Relaxed structures from a DFT study of these cases:
- W on Ga's site with added H near the interface of amorphous SiO2 on amorphous InGaZnO4 (model 2)
- W on Ga's site near the interface of amorphous SiO2 on amorphous InGaZnO4 (model 2)

They can include metastable forms and reference structures, such as a clean host or a free molecule. Learned potentials proposed many of the starting structures, and made any amorphous part.

A periodic cell (Ga19HIn20O150Si35WZn20, charge +1, net moment 1 μB), relaxed in HSE06:
246
Lattice="11 0 0 0 11 0 0 0 26.7144" pbc="T T T"
In 8.374 5.782 0.047
In 0.02 9.072 0.01
Zn 9.023 1.188 0.191
O 6.97 1.475 0.156
Zn 10.709 3.552 0.599
O 7.218 3.981 0.562
O 6.686 6.932 0.69
Zn 5.865 0.148 0.871
O 6.804 9.488 0.891
O 9.765 10.578 0.95
Zn 2.723 7.635 1.137
Ga 2.56 10.575 1.056
O 9.803 7.86 1.267
Zn 2.353 2.626 1.697
O 3.995 6.339 1.678
O 4.243 0.048 1.78
O 9.518 2.425 1.756
O 1.512 9.202 1.763
O 0.988 4.114 2.01
O 9.065 5.385 2.05
O 1.657 0.9 2.133
In 8.541 9.241 2.192
Zn 10.755 6.573 2.299
Zn 10.599 0.777 2.387
In 7.918 3.499 2.578
In 5.771 6.705 2.57
O 3.528 3.4 2.947
O 1.525 6.876 2.937
In 2.898 5.326 3.162
O 6.624 2.08 3.38
O 7.496 7.72 3.432
Ga 4.575 10.367 3.484
O 8.985 10.823 3.491
Ga 1.679 8.636 3.584
O 6.791 5.146 3.677
O 3.562 8.857 3.741
In 0.102 3.655 3.814
Ga 8.508 6.051 3.792
O 6.359 10.262 3.847
Zn 4.828 2.497 4.033
Zn 1.945 0.855 4.214
O 0.193 1.681 4.237
Ga 7.466 0.698 4.263
O 9.17 4.077 4.363
O 4.499 6.363 4.365
O 10.095 6.76 4.364
O 3.881 0.715 4.534
O 0.905 10.045 4.544
Zn 10.098 0.187 5.132
O 1.552 4.703 5.073
Zn 6.9 8.728 5.15
Ga 5.735 5.263 5.382
Ga 3.758 7.784 5.43
O 1.832 7.85 5.535
O 8.553 1.356 5.624
O 4.56 3.776 5.553
In 0.286 6.386 6.025
Ga 2.798 3.725 6.144
O 5.022 9.082 6.05
O 6.696 6.816 6.186
O 8.284 9.626 6.185
O 2.393 1.92 6.35
In 8.967 3.265 6.357
Ga 1.072 9.522 6.367
O 7.024 4.294 6.479
In 4.323 0.147 6.585
O 6.115 1.068 6.57
O 10.996 0.03 6.903
O 4.048 6.622 6.918
O 9.579 5.312 6.999
O 2.614 10.107 7.177
Zn 7.844 0.393 7.315
Ga 0.891 1.55 7.364
Zn 6.209 2.793 7.449
O 10.825 3.001 7.365
Ga 7.806 5.86 7.351
O 10.887 8.377 7.385
Zn 5.492 7.827 7.548
Ga 9.075 8.874 7.618
O 2.83 4.227 7.905
O 1.035 6.098 8.076
O 8.121 2.31 8.204
Ga 2.999 6.09 8.315
Zn 10.894 4.574 8.445
O 8.393 7.369 8.398
O 4.236 0.813 8.755
Zn 3.352 2.692 8.939
O 8.432 10.111 8.882
O 7.404 5.213 9.11
Ga 0.71 7.779 9.099
O 1.631 1.435 9.159
O 5.402 3.2 9.186
O 2.592 7.841 9.153
In 2.674 10.43 9.187
O 5.466 8.473 9.282
O 4.267 5.957 9.788
Ga 8.713 2.738 9.874
Ga 5.784 4.867 9.939
Ga 8.863 6.216 9.896
O 0.715 9.609 9.925
Zn 9.919 10.478 10.124
O 9.762 4.372 10.171
O 10.475 7.154 10.323
In 5.454 1.445 10.408
O 9.957 1.45 10.395
In 7.096 8.972 10.442
H 3.429 4.698 10.519
Ga 4.09 7.813 10.533
O 3.268 3.747 10.716
Ga 0.745 1.618 10.755
O 3.503 9.797 10.946
O 7.437 2.273 11.175
O 8.017 7.119 11.267
O 6.243 10.767 11.329
O 8.836 9.735 11.645
O 6.118 4.908 11.71
O 3.86 1.528 11.809
O 5.534 8.152 11.907
In 1.653 9.333 11.876
O 1.082 3.014 11.964
Zn 10.732 4.481 12.004
O 2.791 7.534 11.956
O 0.89 0.373 12.092
In 7.884 0.535 12.414
In 9.713 7.855 12.389
W 3.207 3.153 12.578
In 4.645 9.943 12.705
In 6.679 6.547 12.842
Zn 6.667 3.467 12.89
O 10.678 6.091 12.968
In 3.068 5.944 13.275
O 4.631 3.527 13.468
O 0.327 8.814 13.499
In 0.396 1.7 13.652
O 6.623 1.703 13.716
O 7.901 4.748 13.818
O 2.624 9.948 13.793
O 9.375 0.709 13.857
O 10.234 3.445 13.878
O 8.229 7.579 13.952
O 5.096 6.546 14.215
O 5.817 10.371 14.281
O 2.29 2.516 14.362
Si 1.267 9.619 14.586
Si 9.02 4.084 14.75
Zn 0.347 5.928 14.692
Si 5.886 0.85 14.904
O 0.361 10.931 15.071
Si 9.693 10.924 15.239
O 4.409 1.335 15.354
O 2.025 6.403 15.37
O 8.92 9.547 15.422
Si 8.111 8.143 15.458
Si 3.26 2.395 15.706
O 8.287 3.052 15.723
Si 5.247 7.187 15.693
O 9.861 5.117 15.83
O 3.953 8.115 15.941
O 6.555 8.12 15.861
O 1.427 8.856 15.985
O 6.815 0.934 16.24
O 3.938 3.789 16.164
Si 2.455 7.653 16.316
O 9.413 0.841 16.517
O 8.844 7.292 16.62
Si 8.111 1.778 16.687
O 5.289 5.989 16.777
O 2.279 1.909 16.886
Si 9.346 5.901 17.23
Si 4.729 4.584 17.327
O 5.971 3.738 17.906
O 2.409 7.378 17.879
O 8.243 5.006 17.956
O 8.085 2.331 18.191
O 0.481 0.662 18.275
O 10.539 6.217 18.257
Si 1.755 1.675 18.387
O 3.716 4.815 18.549
Si 7.43 3.752 18.596
O 1.289 3.056 19.095
O 2.905 0.957 19.288
O 9.891 9.636 19.326
Si 2.547 7.821 19.419
O 3.04 9.336 19.611
Si 10.794 10.979 19.568
Si 10.854 6.487 19.846
O 1.1 7.487 20.04
Si 3.816 5.305 20.086
O 7.442 3.845 20.196
O 3.618 6.895 20.158
O 9.853 1.053 20.337
Si 2.626 10.727 20.32
Si 1.245 3.822 20.53
O 0.138 5.018 20.48
O 9.655 7.324 20.558
O 1.038 10.65 20.564
O 5.258 5.088 20.697
Si 9.294 8.902 20.684
O 2.672 4.495 20.875
O 7.702 9.001 20.996
Si 6.508 4.397 21.398
O 0.981 2.711 21.673
O 3.345 10.994 21.726
Si 9.377 0.541 21.8
O 7.761 0.501 21.887
O 9.85 9.939 21.862
O 5.615 9.893 22.221
Si 7.207 9.992 22.207
O 5.927 3.171 22.27
O 7.283 5.484 22.27
O 10.025 1.487 22.926
Si 4.4 10.698 22.901
Si 0.454 2.234 23.115
O 9.59 5.019 23.374
O 8.787 7.422 23.356
O 4.989 1.058 23.542
Si 8.231 5.9 23.506
Si 5.362 2.617 23.653
O 7.791 9.728 23.703
O 1.376 1.23 24.006
O 0.461 3.501 24.099
O 3.755 9.832 24.096
O 3.986 3.351 24.164
O 0.936 6.01 24.255
Si 10.767 4.9 24.445
Si 8.845 8.683 24.366
O 6.499 2.888 24.782
O 3.245 7.332 24.758
O 10.28 9.194 24.816
O 7.531 5.663 24.91
Si 3.976 8.706 25.231
Si 2.067 6.385 25.346
O 5.574 8.448 25.395
Si 1.192 1.318 25.624
Si 3.473 3.539 25.681
O 8.148 8.2 25.777
O 2.768 4.975 25.871
O 10.218 4.911 25.995
O 10.78 1.894 26.154
O 2.375 2.399 26.22
O 1.502 10.867 26.253
Si 6.362 2.937 26.393
O 1.336 7.181 26.547
Si 6.714 8.281 26.503
O 4.751 3.193 26.66
O 3.501 9.159 26.703

A periodic cell (Ga19HIn20O150Si35WZn20), relaxed in HSE06:
246
Lattice="11 0 0 0 11 0 0 0 26.7144" pbc="T T T"
O 6.952 1.415 0.141
In 8.359 5.691 0.062
In 10.976 9.048 0.059
O 3.517 9.052 0.098
Zn 9.006 1.156 0.206
Zn 10.716 3.508 0.628
O 7.215 3.913 0.564
O 6.729 6.873 0.718
Zn 5.874 0.1 0.92
O 6.81 9.44 0.903
O 9.733 10.56 0.985
Ga 2.543 10.513 1.071
Zn 2.673 7.561 1.203
O 9.769 7.869 1.334
O 9.499 2.396 1.749
Zn 2.349 2.574 1.723
O 3.989 6.265 1.677
O 4.223 0.021 1.771
O 1.451 9.173 1.781
O 0.995 4.062 2.033
O 1.626 0.856 2.105
O 9.073 5.337 2.053
Zn 10.727 6.554 2.32
In 8.506 9.255 2.277
Zn 10.542 0.763 2.428
In 7.922 3.441 2.621
In 5.758 6.662 2.568
O 1.518 6.832 2.914
O 3.53 3.357 2.959
In 2.884 5.277 3.182
O 6.611 2.056 3.419
O 7.479 7.668 3.444
Ga 4.567 10.292 3.46
O 8.93 10.851 3.549
O 6.787 5.102 3.642
Ga 1.614 8.591 3.607
O 3.516 8.797 3.686
Ga 8.517 6.007 3.799
O 6.361 10.235 3.764
In 0.119 3.638 3.859
Zn 4.813 2.447 4.033
Zn 1.918 0.771 4.149
O 0.212 1.657 4.234
O 9.184 4.065 4.377
O 4.477 6.304 4.364
O 10.1 6.733 4.373
O 3.84 0.66 4.469
Ga 7.361 0.704 4.458
O 0.906 10.018 4.578
Zn 10.092 0.155 5.144
O 1.584 4.662 5.095
Zn 6.877 8.715 5.115
Ga 5.751 5.206 5.326
Ga 3.716 7.769 5.383
O 1.771 7.81 5.514
O 4.569 3.725 5.605
O 8.637 1.393 5.676
O 5.005 9.063 5.936
In 0.218 6.371 6.117
O 6.641 6.782 6.139
O 8.289 9.595 6.126
O 6.168 0.999 6.249
Ga 2.795 3.669 6.172
O 2.497 1.848 6.414
In 9.06 3.303 6.443
O 7.056 4.269 6.38
Ga 1.086 9.48 6.432
In 4.293 0.12 6.487
O 3.955 6.696 6.903
O 0.015 10.984 6.895
O 9.538 5.359 7.005
Zn 6.178 2.747 7.242
O 2.679 9.938 7.239
Zn 7.88 0.424 7.308
O 10.968 3.024 7.318
Ga 7.768 5.853 7.295
Ga 0.939 1.464 7.396
O 10.845 8.348 7.442
Zn 5.508 7.769 7.488
Ga 9.017 8.845 7.598
O 2.75 4.176 7.971
O 1.108 6.162 8.111
O 8.042 2.322 8.166
Ga 3.015 6.082 8.316
O 8.204 7.41 8.409
O 4.425 0.644 8.586
Zn 0.67 4.292 8.626
O 8.356 10.13 8.807
Zn 3.331 2.457 8.853
O 5.32 3.119 8.959
O 7.251 5.2 8.998
O 5.43 8.86 8.997
O 1.667 1.405 9.104
In 3.521 9.752 9.131
Ga 0.615 7.773 9.214
O 4.486 6.088 9.498
O 2.568 7.784 9.488
Ga 5.676 4.734 9.789
Ga 8.606 2.736 9.863
Ga 8.714 6.084 9.863
O 0.456 9.484 10.097
Zn 9.817 10.526 10.052
O 9.89 1.452 10.184
In 5.457 1.295 10.281
O 10.323 6.982 10.252
In 7.021 8.895 10.293
Ga 0.632 1.946 10.524
O 0.833 3.761 10.476
O 9.171 4.369 10.525
O 3.845 2.52 10.952
Ga 3.732 7.148 10.974
O 7.296 2.115 11.094
O 3.439 10.466 11.055
O 7.85 7.069 11.213
O 6.124 10.598 11.315
O 2.946 5.511 11.434
O 8.727 9.662 11.559
O 5.655 4.716 11.691
Zn 10.689 4.689 11.791
O 5.317 7.863 11.802
In 1.552 10.006 11.776
O 0.803 0.962 12.073
W 3.354 3.877 12.11
In 9.639 7.865 12.263
O 2.738 8.11 12.311
In 7.703 0.375 12.422
Zn 6.757 3.357 12.633
In 4.419 9.613 12.714
O 1.888 3.354 12.83
In 6.649 6.417 12.8
O 10.818 6.268 12.859
H 4.481 3.131 13.151
Zn 1.417 7.111 13.346
O 0.363 8.99 13.446
O 6.375 1.703 13.552
O 10.111 3.435 13.59
O 7.826 4.719 13.619
O 9.126 0.645 13.825
O 2.494 10.424 13.786
In 0.562 1.982 13.853
O 8.163 7.587 13.9
O 5.547 10.399 14.217
In 3.608 5.257 14.413
O 5.364 6.515 14.484
Si 8.996 4.078 14.583
Si 1.22 9.855 14.559
Si 5.662 0.903 14.779
O 0.237 0.087 15.051
O 4.251 1.595 15.193
O 2.247 6.663 15.186
Si 9.581 10.954 15.181
O 1.782 2.673 15.323
Si 8.226 8.106 15.43
O 9.078 9.466 15.409
O 8.175 2.996 15.474
O 9.751 4.966 15.74
Si 5.393 7.377 15.866
O 4.114 8.36 15.901
O 1.539 9.052 15.914
Si 3.18 2.467 16.006
O 6.712 8.258 16.001
O 6.617 0.997 16.104
O 3.916 4.01 16.218
Si 2.595 7.876 16.215
O 9.224 0.813 16.486
Si 7.952 1.806 16.528
O 8.928 7.206 16.552
O 5.173 6.22 16.996
Si 9.4 5.78 17.1
O 2.974 1.903 17.485
Si 4.687 4.76 17.482
O 2.544 7.495 17.762
O 5.921 3.871 17.931
O 8.249 5.019 17.944
O 7.948 2.367 18.04
O 10.579 6.084 18.172
O 0.675 0.752 18.378
Si 7.41 3.791 18.557
Si 1.953 1.739 18.703
O 3.645 4.861 18.68
O 1.37 3.152 19.224
Si 2.557 7.881 19.327
O 9.878 9.723 19.254
Si 10.828 0.024 19.562
O 2.995 9.407 19.57
Si 10.839 6.49 19.73
O 2.902 1.055 19.822
O 1.092 7.496 19.855
O 7.39 3.833 20.163
Si 3.785 5.403 20.206
O 3.604 6.995 20.158
O 9.876 1.094 20.333
O 9.649 7.371 20.41
O 0.121 5.093 20.52
Si 2.561 10.644 20.521
Si 1.242 3.924 20.644
Si 9.277 8.94 20.588
O 0.963 10.557 20.63
O 5.249 5.174 20.76
O 7.686 9.014 20.939
O 2.646 4.637 21.04
Si 6.503 4.408 21.392
O 0.96 2.783 21.748
Si 9.372 0.546 21.779
O 9.81 9.937 21.811
O 7.755 0.497 21.875
O 3.207 10.65 21.97
Si 7.224 9.975 22.194
O 5.905 3.195 22.268
O 7.334 5.461 22.251
O 5.631 9.861 22.266
O 10.017 1.47 22.927
Si 4.419 10.615 23.01
Si 0.437 2.223 23.162
O 9.608 4.976 23.394
O 8.82 7.388 23.357
O 4.957 1.062 23.468
Si 8.256 5.87 23.51
Si 5.342 2.608 23.641
O 7.822 9.694 23.681
O 1.361 1.195 24.018
O 3.971 3.334 24.171
O 0.451 3.459 24.18
O 0.937 5.976 24.272
O 3.882 9.853 24.31
Si 8.866 8.651 24.369
Si 10.769 4.871 24.484
O 6.481 2.843 24.776
O 3.226 7.314 24.785
O 10.293 9.172 24.833
O 7.54 5.628 24.903
Si 4.004 8.629 25.342
Si 2.055 6.355 25.377
O 5.587 8.309 25.453
Si 1.195 1.266 25.643
Si 3.462 3.505 25.694
O 8.166 8.167 25.774
O 2.761 4.942 25.889
O 10.217 4.881 26.028
O 10.784 1.837 26.18
O 2.373 2.358 26.225
O 1.524 10.808 26.244
Si 6.351 2.881 26.393
Si 6.753 8.221 26.536
O 1.308 7.137 26.572
O 4.745 3.154 26.661

A periodic cell (Ga19HIn20O150Si35WZn20, charge -1, net moment 1 μB), relaxed in HSE06:
246
Lattice="11 0 0 0 11 0 0 0 26.7144" pbc="T T T"
In 10.97 9.036 0.048
O 6.948 1.418 0.121
In 8.373 5.715 0.082
O 3.504 9.043 0.086
Zn 9.002 1.143 0.199
Zn 10.709 3.497 0.629
O 7.214 3.923 0.552
O 6.722 6.887 0.707
O 6.807 9.455 0.893
Zn 5.882 0.124 0.956
O 9.73 10.543 0.973
Ga 2.534 10.507 1.064
Zn 2.66 7.551 1.206
O 9.747 7.834 1.291
O 9.481 2.381 1.728
Zn 2.338 2.568 1.742
O 3.982 6.26 1.671
O 4.213 0.012 1.764
O 1.436 9.166 1.768
O 0.987 4.046 2.025
O 1.612 0.848 2.089
O 9.067 5.325 2.058
Zn 10.709 6.553 2.334
In 8.505 9.239 2.272
Zn 10.525 0.76 2.431
In 7.916 3.436 2.618
In 5.748 6.667 2.566
O 3.553 3.361 2.931
O 1.51 6.83 2.902
In 2.883 5.273 3.188
O 6.603 2.037 3.391
O 7.477 7.665 3.436
Ga 4.557 10.285 3.459
O 8.927 10.843 3.539
O 6.772 5.097 3.636
Ga 1.604 8.585 3.605
O 3.506 8.79 3.673
Ga 8.506 5.995 3.812
O 6.354 10.23 3.751
In 0.12 3.647 3.874
Zn 4.811 2.442 4.026
Zn 1.904 0.758 4.138
O 0.205 1.654 4.225
O 9.169 4.065 4.376
O 4.47 6.303 4.366
O 10.089 6.741 4.37
O 3.825 0.66 4.458
Ga 7.354 0.699 4.451
O 0.893 10.013 4.573
Zn 10.086 0.152 5.144
O 1.601 4.662 5.097
Zn 6.874 8.713 5.109
Ga 5.748 5.205 5.325
Ga 3.71 7.766 5.383
O 1.77 7.811 5.51
O 4.576 3.712 5.606
O 8.63 1.391 5.668
O 4.998 9.066 5.926
In 0.218 6.359 6.114
O 6.642 6.786 6.138
O 8.282 9.595 6.126
O 6.16 0.997 6.237
Ga 2.802 3.663 6.177
O 2.507 1.841 6.436
In 9.06 3.3 6.446
O 7.053 4.272 6.384
Ga 1.081 9.473 6.432
In 4.278 0.127 6.482
O 3.957 6.699 6.91
O 0.01 10.979 6.896
O 9.535 5.355 7.022
Zn 6.167 2.748 7.231
O 2.671 9.936 7.241
Zn 7.867 0.422 7.301
O 10.966 3.012 7.33
Ga 7.765 5.854 7.298
Ga 0.939 1.453 7.404
Zn 5.508 7.781 7.481
O 10.844 8.344 7.452
Ga 9.018 8.845 7.595
O 2.755 4.171 7.978
O 1.113 6.162 8.123
O 8.038 2.318 8.167
Ga 3.018 6.079 8.32
O 8.203 7.416 8.422
O 4.423 0.642 8.585
Zn 0.675 4.29 8.621
Zn 3.332 2.445 8.845
O 8.357 10.134 8.807
O 5.323 3.115 8.961
O 7.25 5.202 9.004
O 5.428 8.858 9.003
O 1.664 1.392 9.117
In 3.517 9.752 9.133
Ga 0.617 7.767 9.219
O 4.482 6.083 9.51
O 2.571 7.784 9.503
Ga 5.675 4.73 9.79
Ga 8.607 2.738 9.86
Ga 8.714 6.082 9.863
Zn 9.825 10.525 10.042
O 0.453 9.474 10.115
O 9.886 1.452 10.199
In 5.467 1.288 10.271
O 10.334 6.962 10.266
In 7.035 8.896 10.278
Ga 0.63 1.947 10.531
O 0.838 3.76 10.479
O 9.167 4.368 10.535
O 3.855 2.523 10.96
Ga 3.731 7.149 10.979
O 7.301 2.119 11.1
O 3.443 10.475 11.06
O 7.858 7.068 11.223
O 6.131 10.592 11.33
O 2.946 5.51 11.452
O 8.741 9.665 11.563
O 5.653 4.714 11.699
Zn 10.704 4.721 11.764
O 5.316 7.852 11.816
In 1.559 10.009 11.785
O 0.801 0.963 12.083
W 3.374 3.877 12.117
In 9.647 7.866 12.26
O 2.741 8.117 12.324
In 7.728 0.384 12.407
Zn 6.758 3.354 12.634
In 4.442 9.623 12.702
O 1.91 3.347 12.84
In 6.652 6.42 12.802
O 10.821 6.268 12.878
H 4.498 3.133 13.166
Zn 1.418 7.123 13.35
O 0.369 8.992 13.476
O 6.392 1.696 13.564
O 10.111 3.429 13.609
O 7.823 4.717 13.635
O 9.126 0.644 13.843
O 2.497 10.44 13.798
In 0.572 1.988 13.857
O 8.169 7.591 13.915
O 5.534 10.396 14.244
In 3.615 5.281 14.408
O 5.376 6.527 14.504
Si 8.996 4.076 14.591
Si 1.23 9.867 14.573
Si 5.669 0.902 14.784
O 0.243 0.095 15.071
O 4.264 1.611 15.198
O 2.255 6.678 15.203
Si 9.589 10.957 15.194
O 1.786 2.682 15.338
Si 8.234 8.111 15.44
O 9.091 9.468 15.436
O 8.173 3.004 15.497
O 9.755 4.966 15.748
Si 5.406 7.388 15.883
O 4.126 8.368 15.934
O 1.556 9.072 15.937
Si 3.191 2.482 16.005
O 6.723 8.269 16.022
O 6.618 0.997 16.119
O 3.927 4.023 16.223
Si 2.603 7.888 16.229
O 9.226 0.815 16.502
Si 7.953 1.805 16.538
O 8.928 7.206 16.567
O 5.192 6.23 17.018
Si 9.407 5.78 17.105
O 2.99 1.916 17.487
Si 4.696 4.769 17.486
O 2.543 7.498 17.776
O 5.926 3.878 17.945
O 8.264 5.017 17.961
O 7.946 2.364 18.054
O 10.59 6.087 18.174
O 0.684 0.756 18.368
Si 7.416 3.791 18.566
Si 1.959 1.746 18.694
O 3.648 4.867 18.683
O 1.371 3.157 19.218
O 9.886 9.723 19.24
Si 2.559 7.883 19.339
Si 10.832 0.027 19.548
O 3.002 9.409 19.584
Si 10.843 6.492 19.731
O 2.905 1.061 19.816
O 1.093 7.5 19.869
O 7.397 3.837 20.173
Si 3.787 5.402 20.21
O 3.604 6.994 20.172
O 9.876 1.097 20.313
O 9.648 7.374 20.402
O 0.123 5.095 20.521
Si 2.562 10.654 20.522
Si 1.242 3.922 20.641
Si 9.276 8.945 20.573
O 0.964 10.564 20.622
O 5.251 5.173 20.763
O 7.684 9.02 20.917
O 2.646 4.633 21.04
Si 6.502 4.403 21.399
O 0.956 2.775 21.736
O 7.748 0.503 21.842
Si 9.365 0.553 21.759
O 9.807 9.945 21.793
O 3.207 10.674 21.969
O 5.626 9.863 22.245
Si 7.22 9.981 22.173
O 5.897 3.181 22.256
O 7.322 5.455 22.268
O 10.004 1.477 22.907
Si 4.421 10.615 23.008
Si 0.429 2.22 23.153
O 8.8 7.399 23.339
O 9.609 4.991 23.386
O 4.973 1.052 23.476
Si 8.254 5.878 23.517
Si 5.344 2.605 23.64
O 7.824 9.711 23.656
O 1.349 1.187 24.002
O 3.968 3.326 24.156
O 0.443 3.46 24.161
O 0.94 5.971 24.257
O 3.873 9.841 24.293
Si 8.858 8.662 24.355
Si 10.767 4.872 24.48
O 6.486 2.858 24.763
O 3.229 7.306 24.767
O 10.291 9.168 24.812
O 7.555 5.642 24.916
Si 3.998 8.623 25.336
Si 2.058 6.35 25.365
O 5.583 8.316 25.44
Si 1.19 1.259 25.632
Si 3.458 3.496 25.683
O 8.152 8.195 25.756
O 2.762 4.936 25.869
O 10.219 4.877 26.02
O 10.777 1.831 26.159
O 2.37 2.349 26.199
O 1.524 10.801 26.226
Si 6.355 2.889 26.384
Si 6.745 8.237 26.531
O 4.745 3.15 26.642
O 1.309 7.135 26.552

A periodic cell (Ga20In20O150Si35Zn20), relaxed in r2SCAN:
245
Lattice="11 0 0 0 11 0 0 0 26.7144" pbc="T T T"
In 0.017 9.042 0.024
O 3.489 9.123 0
In 8.414 5.819 0.081
Zn 9.049 1.171 0.223
O 7.006 1.473 0.176
Zn 10.735 3.535 0.619
O 7.24 3.985 0.564
O 6.666 6.928 0.692
O 6.798 9.495 0.895
Zn 5.903 0.185 0.954
O 9.775 10.55 0.977
Ga 2.562 10.539 1.065
Zn 2.713 7.59 1.158
O 9.754 7.804 1.245
Zn 2.385 2.564 1.737
O 3.977 6.282 1.679
O 4.25 0.024 1.783
O 9.55 2.409 1.775
O 1.503 9.162 1.77
O 1.038 4.073 2.023
O 1.664 0.855 2.147
O 9.09 5.347 2.072
In 8.514 9.229 2.23
Zn 10.732 6.57 2.331
Zn 10.598 0.738 2.429
In 7.913 3.447 2.588
In 5.756 6.668 2.582
O 1.511 6.837 2.933
O 3.575 3.352 2.963
In 2.878 5.268 3.184
O 6.615 2.023 3.394
O 7.496 7.665 3.444
Ga 4.584 10.304 3.476
O 8.951 10.816 3.516
Ga 1.684 8.596 3.595
O 6.782 5.093 3.674
O 3.577 8.786 3.729
In 0.11 3.617 3.825
Ga 8.513 5.997 3.821
O 6.372 10.197 3.826
Zn 4.836 2.442 4.079
O 0.191 1.633 4.23
Zn 1.961 0.847 4.279
Ga 7.397 0.67 4.409
O 9.173 4.066 4.373
O 4.492 6.296 4.395
O 10.092 6.759 4.379
O 3.901 0.655 4.529
O 0.913 10.01 4.548
Zn 10.101 0.104 5.123
O 1.579 4.663 5.105
Zn 6.915 8.674 5.151
Ga 5.743 5.203 5.394
Ga 3.763 7.725 5.457
O 1.846 7.8 5.525
O 8.642 1.332 5.64
O 4.568 3.702 5.634
In 0.298 6.356 6.048
O 5.053 9.012 6.045
O 8.319 9.592 6.144
Ga 2.791 3.65 6.216
O 6.701 6.783 6.193
O 6.207 1.025 6.347
O 2.368 1.844 6.271
In 9.011 3.242 6.374
Ga 1.085 9.48 6.374
O 7.048 4.261 6.452
In 4.39 0.088 6.573
O 10.993 10.967 6.906
O 9.616 5.286 7.005
O 4.041 6.562 6.97
O 2.662 10.016 7.139
Zn 7.913 0.405 7.331
O 10.896 2.975 7.35
Ga 0.913 1.476 7.374
Zn 6.178 2.743 7.383
Ga 7.825 5.826 7.356
O 10.914 8.318 7.384
Zn 5.517 7.762 7.559
Ga 9.098 8.843 7.592
O 2.786 4.111 8.008
O 8.096 2.301 8.146
O 1.099 6.081 8.116
Ga 3.027 5.983 8.386
O 8.429 7.343 8.392
Zn 10.957 4.531 8.463
O 4.401 0.682 8.681
O 8.425 10.092 8.842
O 1.744 1.297 9.082
Zn 3.34 2.651 9.149
O 5.366 3.175 9.106
O 7.402 5.199 9.09
Ga 0.745 7.755 9.135
In 2.852 10.271 9.162
O 2.657 7.832 9.269
O 5.416 8.522 9.253
Ga 8.744 2.704 9.823
O 4.294 5.863 9.83
Ga 8.906 6.167 9.898
O 0.733 9.565 9.91
Ga 5.809 4.768 9.953
O 10.047 1.416 10.115
O 9.778 4.365 10.097
Zn 9.936 10.469 10.089
O 10.556 7.073 10.36
In 7.112 9.003 10.408
In 5.429 1.44 10.45
Ga 4.215 7.65 10.516
Ga 0.798 1.532 10.639
O 7.455 2.125 11.021
O 3.635 2.413 11.13
O 3.47 10.16 11.095
O 8.074 7.163 11.204
O 6.152 10.725 11.403
O 8.835 9.795 11.61
O 0.997 2.974 11.736
O 6.332 4.846 11.671
O 5.662 8.033 11.817
Zn 10.911 4.652 11.928
In 1.681 9.422 11.874
O 0.768 0.356 12.059
O 3.106 7.734 12.113
In 7.796 0.575 12.427
In 9.706 7.95 12.388
Ga 2.798 3.393 12.531
O 1.791 5.043 12.83
In 6.879 6.484 12.832
In 4.636 9.623 12.784
O 10.242 6.077 13.051
Zn 6.136 3.643 13.181
O 4.272 4.191 13.348
In 3.46 6.12 13.432
In 0.309 1.772 13.539
O 0.391 8.786 13.486
O 6.406 1.792 13.636
O 10.088 3.454 13.701
O 2.639 9.995 13.846
O 9.288 0.704 13.865
O 8.153 7.785 13.942
O 7.702 4.831 13.993
O 2.2 2.541 14.278
Zn 0.608 5.86 14.315
O 5.285 6.83 14.258
O 5.807 10.372 14.271
Si 1.265 9.649 14.596
Si 8.989 4.141 14.685
Si 5.797 0.872 14.855
O 0.348 10.966 15.03
O 2.192 6.486 15.241
Si 9.694 10.961 15.248
O 4.324 1.37 15.291
Si 8.164 8.187 15.501
O 9.015 9.558 15.53
Si 3.172 2.448 15.607
O 8.279 3.058 15.651
O 9.942 5.038 15.776
Si 5.33 7.34 15.799
O 4.007 8.252 16
O 1.425 8.875 15.998
O 3.899 3.821 16.116
O 6.647 8.219 16.075
O 6.777 0.976 16.158
Si 2.504 7.705 16.282
O 9.399 0.885 16.519
O 8.933 7.234 16.545
Si 8.081 1.811 16.625
O 2.235 1.958 16.838
O 5.223 6.048 16.767
Si 9.432 5.835 17.14
Si 4.693 4.611 17.282
O 5.965 3.797 17.845
O 2.422 7.335 17.83
O 8.286 5.003 17.907
O 8.031 2.338 18.145
O 0.471 0.653 18.241
O 10.59 6.162 18.22
Si 1.74 1.682 18.338
Si 7.426 3.782 18.541
O 3.698 4.791 18.535
O 1.269 3.046 19.085
O 2.895 0.953 19.241
O 9.884 9.624 19.305
Si 2.541 7.802 19.37
Si 10.787 10.973 19.536
O 3.027 9.326 19.554
Si 10.854 6.458 19.806
O 1.097 7.472 20
Si 3.807 5.292 20.07
O 3.615 6.887 20.126
O 7.426 3.869 20.151
O 9.849 1.041 20.326
Si 2.622 10.72 20.275
Si 1.237 3.804 20.523
O 0.13 5.003 20.489
O 9.651 7.298 20.519
O 1.034 10.642 20.534
O 5.242 5.084 20.706
Si 9.296 8.878 20.663
O 2.665 4.484 20.867
O 7.702 8.974 20.992
Si 6.508 4.387 21.381
O 0.991 2.682 21.667
O 3.349 10.969 21.688
Si 9.382 0.517 21.791
O 9.856 9.912 21.848
O 7.762 0.478 21.882
O 5.61 9.865 22.22
Si 7.204 9.968 22.203
O 5.937 3.151 22.257
O 7.287 5.457 22.279
O 10.034 1.459 22.923
Si 4.388 10.678 22.887
Si 0.468 2.204 23.113
O 9.597 4.982 23.379
O 8.797 7.394 23.36
O 4.982 1.041 23.522
Si 8.239 5.87 23.519
Si 5.372 2.599 23.646
O 7.791 9.704 23.699
O 1.388 1.195 24.007
O 0.484 3.474 24.098
O 3.735 9.816 24.088
O 3.998 3.336 24.17
O 0.941 5.989 24.254
Si 8.846 8.662 24.369
Si 10.778 4.869 24.452
O 6.513 2.86 24.779
O 3.246 7.309 24.765
O 10.283 9.179 24.816
O 7.553 5.64 24.934
Si 3.968 8.694 25.234
Si 2.067 6.358 25.356
O 5.572 8.452 25.386
Si 1.2 1.284 25.631
Si 3.482 3.511 25.693
O 8.138 8.19 25.779
O 2.764 4.944 25.882
O 10.24 4.881 26.007
O 10.787 1.873 26.159
O 2.393 2.357 26.224
O 1.5 10.828 26.256
Si 6.388 2.934 26.396
Si 6.702 8.284 26.511
O 1.326 7.151 26.558
O 4.771 3.176 26.666
